Relaxed point defects in NaMgP (P4/nmm)

Each is one defect in a periodic cell, named by the atoms that it adds and removes. Nearby atoms may have rearranged, and its site needn't be the most stable one. Unless it was free, the lattice is the bulk crystal's, which may come from another functional.

One P vacancy (Mg16Na16P15, charge -3), loosely relaxed in r2SCAN:
47
Lattice="0 8.6043 -6.8974 8.6043 0 -6.8974 -8.6043 0 -6.8974" pbc="T T T"
Na -1.164 7.5 -18.176
Na 0.975 5.156 -16.304
P -1.084 3.254 -15.298
P -5.354 7.47 -15.337
P -1.096 7.485 -15.307
P 3.257 7.522 -15.304
Mg 1.09 7.591 -13.926
Mg -0.979 1.078 -13.775
Mg -1.034 5.346 -13.768
Mg 3.183 5.36 -13.839
Mg 5.374 7.525 -13.841
Mg -3.274 7.568 -13.792
Mg -7.47 7.634 -13.712
Mg 1.073 3.097 -13.273
P -3.235 5.36 -12.368
P 5.37 5.395 -12.373
P 1.087 5.604 -12.365
Na -5.418 3.224 -11.278
Na 3.166 7.512 -11.304
Na -0.973 7.669 -11.302
Na -1.351 3.153 -11.196
Na -5.377 7.133 -11.192
Na 3.343 3.698 -11.101
Na 1.437 1.281 -10.189
Na 5.262 1.033 -9.552
Na 0.916 5.429 -9.491
Na -3.524 1.02 -9.377
Na -3.137 5.391 -9.441
Na 5.506 5.443 -9.433
P -1.106 3.268 -8.398
P -1.137 7.452 -8.418
P -5.451 3.149 -8.256
P 3.248 3.207 -8.312
Mg -1.005 1.081 -7.061
Mg 1.065 3.208 -6.956
Mg 3.211 5.39 -6.963
Mg 3.224 1.06 -6.917
Mg -3.263 3.177 -6.875
Mg 5.418 3.197 -6.931
Mg -1.08 5.37 -6.903
Mg -5.498 1.099 -6.165
P 5.355 1.038 -5.456
P -2.953 1.061 -5.477
P 1.097 1.092 -5.49
P 1.054 5.317 -5.466
Na -1.036 3.078 -4.381
Na 1.213 1.143 -2.371

One P vacancy (Mg16Na16P15, charge -1), relaxed in r2SCAN:
47
Lattice="0 8.6043 -6.8974 8.6043 0 -6.8974 -8.6043 0 -6.8974" pbc="T T T"
Na -1.249 7.359 -18.14
Na 1.034 5.326 -16.346
P -1.125 3.272 -15.34
P -5.331 7.479 -15.336
P -1.064 7.538 -15.272
P 3.243 7.508 -15.297
Mg -1.069 5.366 -13.81
Mg 3.199 5.377 -13.811
Mg -3.236 7.536 -13.806
Mg 1.091 7.55 -13.829
Mg 5.374 7.553 -13.813
Mg -1.038 1.189 -13.659
Mg 0.959 3.186 -13.66
Mg -7.413 7.566 -13.65
P -3.227 5.376 -12.353
P 5.378 5.377 -12.399
P 1.08 5.438 -12.342
Na 3.205 7.541 -11.289
Na -5.428 3.175 -11.231
Na -1.212 3.364 -11.229
Na 3.397 3.395 -11.241
Na -5.24 7.385 -11.227
Na -1.027 7.578 -11.231
Na 1.08 1.066 -9.742
Na 5.378 5.378 -9.453
Na -3.279 1.03 -9.446
Na 5.43 1.119 -9.448
Na -3.226 5.376 -9.428
Na 1.116 5.426 -9.446
P -1.093 3.242 -8.402
P 3.218 3.213 -8.373
P -5.449 3.152 -8.247
P -1.003 7.597 -8.248
Mg -1.051 1.09 -6.933
Mg 3.204 1.056 -6.932
Mg -3.224 3.198 -6.914
Mg 1.061 3.2 -6.936
Mg 5.387 3.216 -6.909
Mg -1.049 5.373 -6.915
Mg 3.219 5.384 -6.911
Mg -5.416 0.958 -6.753
P 1.076 1.074 -5.461
P -3.159 1.084 -5.443
P 5.314 1.064 -5.444
P 1.068 5.308 -5.446
Na -1.054 3.21 -4.393
Na 1.076 1.072 -2.479

One P vacancy (Mg16Na16P15, charge -2, atomic moments summing to 0.2 μB), relaxed in r2SCAN:
47
Lattice="0 8.6043 -6.8974 8.6043 0 -6.8974 -8.6043 0 -6.8974" pbc="T T T"
Na -1.203 7.482 -18.146
Na 0.95 5.199 -16.314
P -1.085 3.253 -15.296
P -5.364 7.509 -15.294
P -1.097 7.492 -15.284
P 3.266 7.523 -15.307
Mg 1.091 7.573 -13.903
Mg -1.052 5.355 -13.761
Mg 3.195 5.375 -13.849
Mg 5.379 7.545 -13.82
Mg -3.259 7.553 -13.775
Mg -1.014 1.122 -13.716
Mg -7.462 7.585 -13.652
Mg 1.017 3.144 -13.445
P -3.243 5.352 -12.359
P 5.372 5.392 -12.387
P 1.095 5.54 -12.352
Na 3.169 7.518 -11.288
Na -0.974 7.679 -11.274
Na -5.404 3.222 -11.24
Na -1.336 3.194 -11.204
Na 3.365 3.621 -11.179
Na -5.358 7.153 -11.198
Na 1.402 1.196 -10.142
Na 5.293 1.064 -9.518
Na 0.977 5.431 -9.469
Na -3.468 1.008 -9.387
Na -3.098 5.434 -9.439
Na 5.485 5.43 -9.439
P 3.238 3.21 -8.361
P -1.098 3.274 -8.404
P -1.058 7.524 -8.333
P -5.457 3.136 -8.235
Mg -1.024 1.085 -7.033
Mg 1.066 3.198 -6.958
Mg 3.211 5.382 -6.955
Mg 3.212 1.061 -6.925
Mg -3.238 3.189 -6.902
Mg 5.402 3.203 -6.933
Mg -1.059 5.37 -6.887
Mg -5.473 1.028 -6.408
P -3.029 1.079 -5.462
P 1.087 1.083 -5.488
P 5.327 1.057 -5.444
P 1.069 5.288 -5.448
Na -1.06 3.103 -4.384
Na 1.17 1.105 -2.417

One interstitial P atom (Mg16Na16P17, charge +3), relaxed in r2SCAN:
49
Lattice="0 8.6043 -6.8974 8.6043 0 -6.8974 -8.6043 0 -6.8974" pbc="T T T"
Na -1.174 7.447 -18.132
Na 0.97 5.345 -16.323
P -5.375 7.459 -15.323
P -1.042 3.215 -15.222
P -1.113 7.537 -15.224
P 3.23 7.536 -15.208
Mg 1.128 3.319 -13.861
Mg -3.282 7.434 -13.86
Mg -3.219 3.229 -13.788
Mg -1.078 5.377 -13.757
Mg 3.223 5.414 -13.813
Mg 1.062 7.528 -13.789
Mg 5.387 7.529 -13.789
P 1.331 1.071 -12.377
P -3.226 5.373 -12.335
P 1.072 5.382 -12.337
P 5.373 5.38 -12.335
P 3.228 1.074 -11.338
Na -5.379 3.163 -11.262
Na 3.226 7.589 -11.264
Na -1.167 3.313 -11.231
Na -0.99 7.44 -11.233
Na 3.221 3.903 -11.064
Na -5.378 6.847 -11.062
Na -3.091 1.077 -9.542
Na 1.084 1.072 -9.393
Na 5.372 1.081 -9.395
Na -3.138 5.338 -9.423
Na 0.987 5.418 -9.423
Na 5.472 5.404 -9.425
P -5.381 3.293 -8.425
P -1.125 3.218 -8.315
P 3.219 3.221 -8.309
P -1.029 7.538 -8.315
Mg -5.379 1.074 -7.298
Mg -1.021 1.074 -6.977
Mg 7.47 1.077 -6.977
Mg -3.289 3.317 -6.956
Mg 1.135 7.439 -6.955
Mg 3.224 1.077 -6.886
Mg 1.061 3.227 -6.89
Mg 3.226 5.34 -6.912
Mg -1.078 5.378 -6.855
P -3.483 1.08 -5.482
P 1.019 1.078 -5.462
P 5.431 1.073 -5.463
P 1.073 5.377 -5.437
Na -0.983 3.307 -4.338
Na 0.935 1.071 -2.644

One interstitial P atom (Mg16Na16P17, charge -1), relaxed in r2SCAN:
49
Lattice="0 8.6043 -6.8974 8.6043 0 -6.8974 -8.6043 0 -6.8974" pbc="T T T"
Na -1.114 7.21 -18.075
Na 1.075 5.182 -16.302
P -1.065 3.253 -15.292
P -5.39 7.502 -15.289
P -1.036 7.471 -15.237
P 3.185 7.473 -15.238
Mg -1.04 5.336 -13.795
Mg 3.19 5.337 -13.797
Mg -5.415 5.419 -13.792
Mg -3.187 7.514 -13.833
Mg 1.075 7.487 -13.767
Mg 5.338 7.515 -13.838
Mg 1.078 3.002 -13.543
Mg -7.534 7.753 -13.542
P -3.227 5.378 -12.352
P 5.377 5.378 -12.362
P 1.076 5.344 -12.312
P -0.032 1.072 -11.974
P 2.189 1.079 -11.982
Na -5.299 3.127 -11.256
Na -1.156 7.627 -11.257
Na 3.305 7.636 -11.26
Na -1.104 3.547 -11.177
Na 3.265 3.544 -11.179
Na -5.345 7.213 -11.179
Na -2.613 1.077 -9.729
Na 4.77 1.075 -9.723
Na 1.08 1.072 -9.436
Na -3.228 5.375 -9.43
Na 5.375 5.378 -9.429
Na 1.077 5.574 -9.404
P -5.393 3.252 -8.392
P -1.061 7.503 -8.395
P -1.034 3.281 -8.34
P 3.188 3.285 -8.339
Mg -5.117 1.074 -7.14
Mg 7.27 1.077 -7.138
Mg -1.007 1.075 -6.954
Mg 3.157 1.076 -6.954
Mg -3.187 3.241 -6.939
Mg 5.338 3.242 -6.936
Mg 1.076 3.27 -6.87
Mg -1.041 5.419 -6.901
P -3.056 1.077 -5.566
P 5.207 1.074 -5.568
P 1.075 1.076 -5.467
P 1.071 5.413 -5.414
Na -1.154 3.122 -4.363
Na 1.071 1.072 -2.584

One interstitial P atom (Mg16Na16P17, charge -3), loosely relaxed in r2SCAN:
49
Lattice="0 8.6043 -6.8974 8.6043 0 -6.8974 -8.6043 0 -6.8974" pbc="T T T"
Na -1.053 7.2 -18.062
Na 1.111 5.162 -16.279
P -1.089 3.326 -15.283
P -5.253 7.441 -15.298
P -0.984 7.482 -15.197
P 3.203 7.491 -15.197
Mg 5.395 7.493 -13.861
Mg -1.003 5.333 -13.771
Mg 3.274 5.331 -13.812
Mg -5.357 5.427 -13.79
Mg -3.151 7.518 -13.823
Mg 1.126 2.832 -13.667
Mg 1.122 7.481 -13.724
Mg -7.492 7.92 -13.667
P 1.133 5.304 -12.322
P -3.185 5.375 -12.321
P 5.419 5.38 -12.265
P 0.023 1.054 -11.861
P 2.239 1.096 -11.849
Na -5.211 3.138 -11.252
Na -1.028 3.529 -11.166
Na 3.26 3.601 -11.16
Na -5.37 7.18 -11.159
Na 3.409 7.6 -11.247
Na -1.159 7.67 -11.231
Na 4.636 1.075 -9.774
Na -2.614 1.074 -9.678
Na -3.165 5.378 -9.429
Na 5.44 5.376 -9.357
Na 1.11 5.594 -9.383
Na 1.087 1.074 -9.334
P -5.27 3.295 -8.418
P -1.081 7.441 -8.415
P -0.963 3.263 -8.306
P 3.228 3.274 -8.3
Mg 7.447 1.072 -7.176
Mg -5.192 1.073 -7.149
Mg -3.146 3.268 -6.951
Mg -0.959 1.082 -6.928
Mg 3.206 1.07 -6.917
Mg 5.402 3.231 -6.936
Mg -1.032 5.417 -6.899
Mg 1.12 3.276 -6.832
P -3.027 1.09 -5.568
P 5.285 1.061 -5.563
P 1.121 1.077 -5.424
P 1.114 5.454 -5.43
Na -1.167 3.105 -4.325
Na 1.173 1.071 -2.564

One interstitial P atom (Mg16Na16P17, charge +2, atomic moments summing to 0.5 μB), relaxed in r2SCAN:
49
Lattice="0 8.6043 -6.8974 8.6043 0 -6.8974 -8.6043 0 -6.8974" pbc="T T T"
Na -1.13 7.46 -18.136
Na 0.977 5.338 -16.316
P -5.374 7.446 -15.328
P -1.058 3.228 -15.23
P -1.096 7.526 -15.231
P 3.225 7.531 -15.17
Mg -3.221 3.235 -13.775
Mg 1.12 3.299 -13.844
Mg -1.078 5.377 -13.757
Mg 3.223 5.412 -13.793
Mg -3.272 7.454 -13.844
Mg 1.066 7.521 -13.775
Mg 5.383 7.522 -13.779
P 1.265 1.07 -12.449
P -3.22 5.383 -12.321
P 1.065 5.372 -12.322
P 5.382 5.373 -12.326
P 3.226 1.076 -11.43
Na -5.385 3.174 -11.266
Na 3.228 7.58 -11.268
Na -1.119 3.31 -11.227
Na -1.037 7.445 -11.226
Na 3.225 3.857 -11.041
Na -5.38 6.898 -11.04
Na -3.071 1.078 -9.534
Na 1.162 1.072 -9.418
Na 5.291 1.08 -9.418
Na -3.142 5.332 -9.417
Na 0.988 5.423 -9.418
Na 5.471 5.416 -9.419
P -5.381 3.303 -8.43
P -1.108 3.229 -8.326
P 3.226 3.225 -8.273
P -1.046 7.526 -8.326
Mg -5.379 1.073 -7.313
Mg -1.027 1.072 -6.994
Mg 7.476 1.078 -6.992
Mg 3.224 1.076 -6.871
Mg 1.066 3.234 -6.881
Mg -3.278 3.3 -6.944
Mg 3.226 5.342 -6.893
Mg -1.078 5.378 -6.858
Mg 1.125 7.454 -6.945
P -3.419 1.078 -5.551
P 1.004 1.078 -5.453
P 5.443 1.074 -5.454
P 1.065 5.383 -5.428
Na -1.031 3.291 -4.341
Na 0.914 1.071 -2.634

One interstitial P atom (Mg16Na16P17, charge -2, atomic moments summing to 0.2 μB), loosely relaxed in r2SCAN:
49
Lattice="0 8.6043 -6.8974 8.6043 0 -6.8974 -8.6043 0 -6.8974" pbc="T T T"
Na -1.059 7.203 -18.061
Na 1.109 5.167 -16.283
P -1.073 3.304 -15.289
P -5.277 7.461 -15.298
P -0.984 7.475 -15.204
P 3.211 7.486 -15.204
Mg -0.999 5.331 -13.772
Mg 3.25 5.33 -13.8
Mg -5.363 5.428 -13.788
Mg -3.149 7.517 -13.821
Mg 5.392 7.51 -13.844
Mg 1.12 7.478 -13.726
Mg 1.126 2.883 -13.614
Mg -7.491 7.87 -13.615
P 1.128 5.306 -12.316
P -3.184 5.376 -12.329
P 5.418 5.379 -12.314
P 0.023 1.061 -11.884
P 2.24 1.086 -11.876
Na -5.217 3.137 -11.252
Na 3.395 7.61 -11.25
Na -1.037 3.532 -11.165
Na 3.262 3.592 -11.159
Na -5.353 7.179 -11.157
Na -1.15 7.662 -11.233
Na 4.658 1.077 -9.78
Na -2.587 1.074 -9.696
Na 1.094 1.074 -9.356
Na -3.17 5.378 -9.423
Na 5.441 5.377 -9.389
Na 1.112 5.589 -9.386
P -5.287 3.286 -8.41
P -1.069 7.454 -8.406
P -0.973 3.271 -8.31
P 3.225 3.28 -8.307
Mg 7.412 1.074 -7.153
Mg -5.159 1.074 -7.134
Mg -0.962 1.078 -6.928
Mg 3.208 1.075 -6.919
Mg -3.148 3.249 -6.937
Mg 5.396 3.234 -6.933
Mg -1.011 5.421 -6.889
Mg 1.12 3.279 -6.831
P -3.025 1.083 -5.57
P 5.282 1.069 -5.564
P 1.12 1.077 -5.436
P 1.117 5.451 -5.422
Na -1.155 3.103 -4.33
Na 1.159 1.07 -2.561

One interstitial Mg atom (Mg17Na16P16, charge +2), relaxed in r2SCAN:
49
Lattice="0 8.6043 -6.8974 8.6043 0 -6.8974 -8.6043 0 -6.8974" pbc="T T T"
Na -1.102 7.492 -18.196
Na 1.16 5.29 -16.38
P -5.396 7.474 -15.379
P -1.003 3.179 -15.266
P 3.21 7.448 -15.297
P -1.104 7.511 -15.227
Mg -3.287 7.448 -13.869
Mg -1.054 1.055 -13.786
Mg 1.117 3.215 -13.76
Mg -1.066 5.334 -13.777
Mg 3.21 5.356 -13.776
Mg 1.075 7.497 -13.807
Mg 5.345 7.495 -13.811
P -3.295 5.292 -12.463
P 1.171 1.031 -12.315
P 1.044 5.366 -12.318
P 5.374 5.365 -12.317
Na -5.394 3.221 -11.324
Na -1.219 3.18 -11.303
Na -5.39 7.286 -11.297
Na -1.113 7.487 -11.306
Na 3.207 8.121 -11.268
Mg 3.21 2.109 -11.091
Na 3.21 5.308 -10.486
Na -3.155 1.122 -9.498
Na -3.347 5.284 -9.485
Na 0.488 5.338 -9.503
Na 5.933 5.322 -9.501
Na 0.791 0.883 -9.437
Na 5.641 0.901 -9.436
P 3.214 3.113 -8.657
P -5.394 3.212 -8.372
P -1.182 3.185 -8.371
P -1.079 7.513 -8.332
Mg -5.396 1.01 -7.088
Mg 3.212 1.035 -7.09
Mg 1.036 3.183 -7.059
Mg 5.386 3.18 -7.05
Mg 3.209 5.307 -7.081
Mg 1.101 7.451 -6.966
Mg -1.13 1.06 -6.892
Mg -3.301 3.216 -6.86
Mg -1.12 5.336 -6.88
P 1.076 1.101 -5.554
P 1.108 5.291 -5.565
P 5.347 1.094 -5.544
P -3.355 1.026 -5.418
Na -0.952 3.194 -4.41
Na 0.957 1.119 -2.612

P in place of one Na atom (Mg16Na15P17, charge +2), relaxed in r2SCAN:
48
Lattice="0 8.6043 -6.8974 8.6043 0 -6.8974 -8.6043 0 -6.8974" pbc="T T T"
Na -1.021 7.587 -18.213
Na 1.354 5.301 -16.419
P -1.045 3.246 -15.301
P -5.337 7.523 -15.278
P -1.067 7.845 -15.263
P 3.284 7.434 -15.248
Mg 1.096 3.234 -13.867
Mg -1.022 5.321 -13.839
Mg 3.278 5.343 -13.755
Mg -5.327 5.394 -13.758
Mg 5.41 7.496 -13.828
Mg 1.189 7.568 -13.823
Mg -3.302 7.583 -13.733
P 1.033 1.066 -12.437
P 5.488 5.328 -12.406
P -3.112 5.411 -12.425
P 1.079 5.391 -12.41
Na -5.36 3.049 -11.305
Na -1.018 3.164 -11.318
Na 3.265 7.684 -11.301
Na -1.007 7.195 -11.19
Na 2.956 2.859 -11.103
Na -5.649 7.923 -11.085
Na 5.138 5.212 -9.559
Na -3.474 5.51 -9.568
Na -3.359 1.077 -9.497
Na 5.565 1.055 -9.485
Na 1.346 5.453 -9.514
P -0.013 1.086 -8.909
P -1.092 2.915 -8.373
P -5.334 3.214 -8.389
P 3.278 3.297 -8.352
P -1.045 7.487 -8.405
Mg 3.266 1.064 -7.1
Mg -5.414 1.068 -6.985
Mg 7.518 1.066 -6.952
Mg 1.092 7.505 -6.966
Mg 1.183 3.166 -6.935
Mg 5.41 3.235 -6.935
Mg -1.026 5.416 -6.935
Mg -3.305 3.159 -6.826
Mg -1.113 1.064 -6.402
P 5.382 1.064 -5.518
P 1.074 5.343 -5.515
P -3.359 1.068 -5.371
P 1.176 1.064 -5.426
Na -1.017 3.536 -4.287
Na 0.973 1.06 -2.595

P in place of one Na atom (Mg16Na15P17, charge +4), loosely relaxed in r2SCAN:
48
Lattice="0 8.6043 -6.8974 8.6043 0 -6.8974 -8.6043 0 -6.8974" pbc="T T T"
Na -0.803 7.621 -18
Na 1.056 5.18 -16.347
P -1.161 7.417 -15.266
P 3.315 7.422 -15.264
P -1.021 3.133 -15.163
P -5.403 7.527 -15.199
Mg 1.075 7.474 -14.007
Mg -1.088 5.36 -13.784
Mg 3.237 5.357 -13.797
Mg -5.424 5.415 -13.745
Mg -3.218 7.452 -13.741
Mg 5.37 7.455 -13.731
Mg 1.07 3.32 -13.646
P -3.32 5.233 -12.419
P 5.468 5.227 -12.422
P 1.074 5.475 -12.364
P 1.089 1.467 -11.583
Na -1.379 3.313 -11.343
Na 3.523 3.329 -11.34
Na -0.868 7.613 -11.269
Na 3.012 7.585 -11.258
Na -5.242 3.098 -11.164
Na -5.657 7.572 -11.111
P 1.086 2.362 -9.638
Na 1.071 5.503 -9.568
Na -3.399 5.599 -9.56
Na 5.606 5.561 -9.558
Na -3.247 0.78 -9.506
Na 5.365 0.798 -9.52
P 2.87 3.008 -8.616
P -0.691 3.051 -8.637
P -5.451 3.122 -8.257
P -1.057 7.532 -8.298
Mg 1.075 7.361 -7.063
Mg -0.998 0.912 -6.98
Mg 3.161 0.902 -6.951
Mg -5.268 1.036 -6.864
Mg 7.416 1.041 -6.873
Mg -3.288 3.146 -6.926
Mg 5.433 3.148 -6.916
Mg -1.028 5.421 -6.831
Mg 1.078 3.2 -6.667
P 1.076 1.02 -5.479
P -3.119 1.056 -5.509
P 5.285 1.056 -5.485
P 1.076 5.403 -5.428
Na -1.2 3.059 -4.279
Na 1.086 1.194 -2.56

P in place of one Na atom (Mg16Na15P17, charge -2), relaxed in r2SCAN:
48
Lattice="0 8.6043 -6.8974 8.6043 0 -6.8974 -8.6043 0 -6.8974" pbc="T T T"
Na -1.154 7.436 -18.04
Na 1.104 5.777 -16.416
P -1.139 3.273 -15.28
P -5.335 7.466 -15.281
P 3.283 7.427 -15.122
P -1.152 7.456 -15.074
Mg 1.078 3.319 -13.952
Mg 1.068 7.537 -13.792
Mg 5.391 7.508 -13.765
Mg -3.224 3.247 -13.708
Mg -5.362 5.384 -13.704
Mg -1.12 5.351 -13.704
Mg 3.248 5.353 -13.659
Mg -3.259 7.489 -13.7
P 1.124 1.123 -12.74
P 1.058 5.335 -12.309
P 5.412 5.42 -12.25
P -3.251 5.356 -12.228
Na -1.129 7.477 -11.255
Na 3.314 7.622 -11.251
Na -5.405 3.198 -11.241
Na -0.808 3.054 -11.09
Na -5.597 7.816 -11.078
Na 2.731 2.735 -10.973
P 0.717 0.755 -10.594
Na -2.78 1.093 -9.534
Na 5.381 1.154 -9.445
Na -3.281 5.331 -9.39
Na 5.265 5.279 -9.413
Na 1.155 5.385 -9.448
P -5.33 3.278 -8.379
P -1.102 7.506 -8.395
P 3.296 3.3 -8.269
P -1.181 3.287 -8.222
Mg -5.286 1.08 -7.058
Mg 3.195 1.07 -7.005
Mg 7.489 1.084 -6.983
Mg 1.065 3.201 -7.004
Mg 1.082 7.491 -6.988
Mg -1.075 1.073 -6.889
Mg -1.102 5.395 -6.867
Mg -3.256 3.253 -6.762
P 5.367 1.065 -5.493
P 1.06 5.377 -5.488
P -3.277 1.063 -5.408
P 1.086 1.092 -5.441
Na -0.992 3.315 -4.355
Na 1.036 1.043 -2.559

P in place of one Na atom (Mg16Na15P17, charge -4), relaxed in r2SCAN:
48
Lattice="0 8.6043 -6.8974 8.6043 0 -6.8974 -8.6043 0 -6.8974" pbc="T T T"
Na -0.591 8 -17.777
Na 2.732 8.023 -17.783
Na 1.087 5.24 -16.381
P -1.086 3.233 -15.278
P -5.367 7.516 -15.279
P -1.326 7.276 -15.165
P 3.484 7.266 -15.19
Mg 1.078 7.699 -14.289
Mg 1.076 3.239 -13.878
Mg -3.176 3.252 -13.656
Mg -1.105 5.326 -13.657
Mg 3.268 5.321 -13.671
Mg -5.351 5.423 -13.661
Mg -3.277 7.497 -13.659
Mg 5.432 7.485 -13.675
P 1.075 1.075 -12.662
P 1.083 5.341 -12.357
P -3.229 5.375 -12.207
P 5.382 5.373 -12.193
Na -5.503 3.102 -11.4
Na 3.119 7.63 -11.397
Na -0.956 7.657 -11.401
Na -0.581 2.714 -10.885
Na 2.743 2.745 -10.883
Na -3.37 1.073 -9.487
Na 5.513 1.081 -9.483
Na 1.057 5.517 -9.486
Na -3.223 5.374 -9.435
Na 5.378 5.374 -9.392
P 1.081 1.067 -9.159
P -5.377 3.221 -8.397
P -1.069 7.529 -8.398
P -1.327 3.478 -8.297
P 3.478 3.468 -8.269
Mg -0.897 1.072 -7.398
Mg 3.053 1.066 -7.391
Mg 1.077 3.041 -7.4
Mg -5.364 1.073 -6.979
Mg 7.515 1.072 -6.981
Mg 1.077 7.513 -6.978
Mg -3.274 3.261 -6.775
Mg -1.112 5.425 -6.776
P -3.262 1.079 -5.459
P 1.077 1.073 -5.471
P 5.411 1.064 -5.461
P 1.068 5.412 -5.457
Na -0.956 3.11 -4.501
Na 1.079 1.071 -2.51

P in place of one Na atom (Mg16Na15P17, charge +1, atomic moments summing to 0.4 μB), loosely relaxed in r2SCAN:
48
Lattice="0 8.6043 -6.8974 8.6043 0 -6.8974 -8.6043 0 -6.8974" pbc="T T T"
Na -0.983 7.645 -18.168
Na 1.35 5.318 -16.416
P -1.055 3.263 -15.305
P -5.328 7.502 -15.299
P 3.278 7.443 -15.244
P -1.102 7.78 -15.218
Mg 1.105 3.232 -13.885
Mg -3.191 3.242 -13.824
Mg -1.018 5.339 -13.82
Mg 3.274 5.35 -13.752
Mg 5.412 7.495 -13.824
Mg 1.157 7.581 -13.832
Mg -5.33 5.391 -13.749
Mg -3.299 7.573 -13.73
P 1.062 1.07 -12.509
P 5.477 5.339 -12.391
P -3.119 5.404 -12.406
P 1.09 5.377 -12.396
Na -5.367 3.059 -11.309
Na -0.978 3.097 -11.281
Na 3.256 7.67 -11.307
Na -1.001 7.219 -11.201
Na 2.931 2.84 -11.105
Na -5.669 7.919 -11.103
Na -3.449 5.474 -9.55
Na -3.312 1.077 -9.505
Na 5.548 1.062 -9.491
Na 5.159 5.257 -9.534
Na 1.332 5.425 -9.496
P -0.091 1.071 -8.972
P -5.325 3.236 -8.409
P -1.052 7.472 -8.406
P -1.108 2.969 -8.331
P 3.277 3.294 -8.341
Mg 3.25 1.065 -7.084
Mg -5.411 1.069 -7.022
Mg 7.534 1.068 -6.968
Mg 1.104 7.509 -6.98
Mg 1.151 3.153 -6.941
Mg -1.025 5.399 -6.917
Mg -3.298 3.172 -6.83
Mg -1.105 1.069 -6.445
P 5.392 1.066 -5.526
P 1.085 5.357 -5.504
P -3.361 1.071 -5.384
P 1.174 1.065 -5.402
Na -1.003 3.524 -4.301
Na 0.987 1.055 -2.586

P in place of one Na atom (Mg16Na15P17, charge +3, atomic moments summing to 0.5 μB), loosely relaxed in r2SCAN:
48
Lattice="0 8.6043 -6.8974 8.6043 0 -6.8974 -8.6043 0 -6.8974" pbc="T T T"
Na -0.78 7.638 -18.002
Na 1.051 5.164 -16.35
P -1.169 7.425 -15.265
P 3.325 7.429 -15.262
P -1.028 3.14 -15.18
P -5.414 7.557 -15.186
Mg 1.076 7.492 -14.011
Mg -1.098 5.356 -13.791
Mg 3.25 5.353 -13.801
Mg -1.148 1.066 -13.718
Mg 1.072 3.313 -13.654
Mg -3.234 7.468 -13.731
Mg 5.389 7.473 -13.723
P -3.328 5.226 -12.441
P 5.476 5.228 -12.438
P 1.078 5.475 -12.373
P 1.081 1.424 -11.733
Na -1.338 3.311 -11.324
Na 3.484 3.319 -11.327
Na -0.852 7.617 -11.27
Na 3.003 7.6 -11.264
Na -5.239 3.103 -11.176
Na -5.683 7.594 -11.104
Na 1.073 5.398 -9.557
Na -3.38 5.592 -9.568
Na 5.58 5.561 -9.565
Na -3.261 0.798 -9.492
Na 5.384 0.812 -9.507
P 1.078 2.078 -9.519
P -0.735 3.094 -8.596
P 2.902 3.07 -8.587
P -5.437 3.132 -8.274
P -1.042 7.558 -8.287
Mg -1.001 0.95 -6.996
Mg 3.163 0.948 -6.977
Mg -3.246 3.136 -6.965
Mg 5.397 3.135 -6.958
Mg 1.076 7.408 -7.001
Mg -1.013 5.409 -6.873
Mg 3.165 5.404 -6.89
Mg -5.305 1.063 -6.809
Mg 1.079 3.202 -6.676
P 1.079 1.019 -5.477
P -3.125 1.062 -5.492
P 5.29 1.062 -5.476
P 1.075 5.399 -5.424
Na -1.208 3.075 -4.294
Na 1.085 1.183 -2.549

P in place of one Na atom (Mg16Na15P17, charge -1, atomic moments summing to 0.4 μB), loosely relaxed in r2SCAN:
48
Lattice="0 8.6043 -6.8974 8.6043 0 -6.8974 -8.6043 0 -6.8974" pbc="T T T"
Na -1.069 7.527 -18.008
Na 1.122 5.561 -16.37
P -1.1 3.224 -15.241
P 3.264 7.436 -15.176
P -5.384 7.506 -15.239
P -1.176 7.432 -15.112
Mg 1.091 3.305 -13.91
Mg 1.056 7.53 -13.829
Mg 5.378 7.5 -13.77
Mg -3.223 3.241 -13.698
Mg -1.118 5.348 -13.715
Mg -5.367 5.384 -13.694
Mg 3.243 5.359 -13.688
Mg -3.261 7.49 -13.71
P 1.088 1.088 -12.628
P 1.063 5.34 -12.321
P 5.395 5.401 -12.269
P -3.244 5.362 -12.223
Na -5.42 3.179 -11.254
Na -1.127 7.477 -11.259
Na 3.289 7.615 -11.249
Na -0.937 3.203 -11.13
Na -5.442 7.691 -11.128
Na 2.893 2.894 -11.037
P 0.878 0.918 -10.499
Na -3.003 1.113 -9.482
Na 5.383 1.153 -9.451
Na 1.157 5.381 -9.451
Na -3.284 5.333 -9.39
Na 5.304 5.319 -9.41
P -5.349 3.259 -8.373
P -1.104 7.503 -8.392
P -1.171 3.268 -8.275
P 3.312 3.316 -8.263
Mg 7.459 1.05 -6.974
Mg -5.3 1.094 -7.018
Mg 3.195 1.07 -7.012
Mg 1.067 3.2 -7.009
Mg 1.046 7.462 -6.977
Mg -1.079 1.06 -6.927
Mg -1.109 5.382 -6.873
Mg -3.25 3.248 -6.792
P 1.078 1.082 -5.475
P 5.373 1.051 -5.464
P 1.046 5.381 -5.46
P -3.269 1.069 -5.423
Na -1 3.296 -4.354
Na 1.013 1.028 -2.598

P in place of one Mg atom (Mg15Na16P17, charge +1), relaxed in r2SCAN:
48
Lattice="0 8.6043 -6.8974 8.6043 0 -6.8974 -8.6043 0 -6.8974" pbc="T T T"
Na -1.166 7.463 -18.133
Na 1.038 5.451 -16.358
P -1.082 7.529 -15.25
P -1.068 3.23 -15.248
P 3.236 7.519 -15.238
P -5.371 7.576 -15.226
Mg -3.222 3.227 -13.796
Mg 1.064 3.253 -13.803
Mg -5.378 5.367 -13.777
Mg -1.077 5.379 -13.8
Mg 3.225 5.389 -13.776
Mg -3.217 7.505 -13.805
Mg 1.07 7.532 -13.797
Mg 5.383 7.53 -13.8
P 1.191 1.082 -12.396
P 5.377 5.37 -12.35
P -3.225 5.384 -12.343
P 1.07 5.376 -12.344
Na 3.222 3.251 -11.252
Na -5.375 7.505 -11.255
Na -5.386 3.224 -11.24
Na -1.153 3.285 -11.231
Na -1.002 7.473 -11.234
Na 3.23 7.533 -11.242
Na 1.094 1.078 -9.46
Na 5.36 1.074 -9.46
Na 1.042 5.314 -9.453
Na 5.407 5.308 -9.458
Na -3.191 5.443 -9.453
Na -3.228 1.073 -9.446
P -5.384 3.171 -8.32
P -1.09 3.228 -8.346
P 3.218 3.236 -8.34
P -1.06 7.53 -8.346
P -5.379 1.077 -6.904
Mg -1.083 1.077 -6.927
Mg 3.225 1.076 -6.895
Mg 7.534 1.077 -6.927
Mg -3.222 3.247 -6.904
Mg 1.07 3.227 -6.901
Mg -1.076 5.379 -6.903
Mg 1.072 7.511 -6.906
P -3.343 1.071 -5.497
P 1.048 1.086 -5.454
P 5.403 1.067 -5.456
P 1.072 5.388 -5.453
Na -0.996 3.289 -4.338
Na 1.075 1.076 -2.548
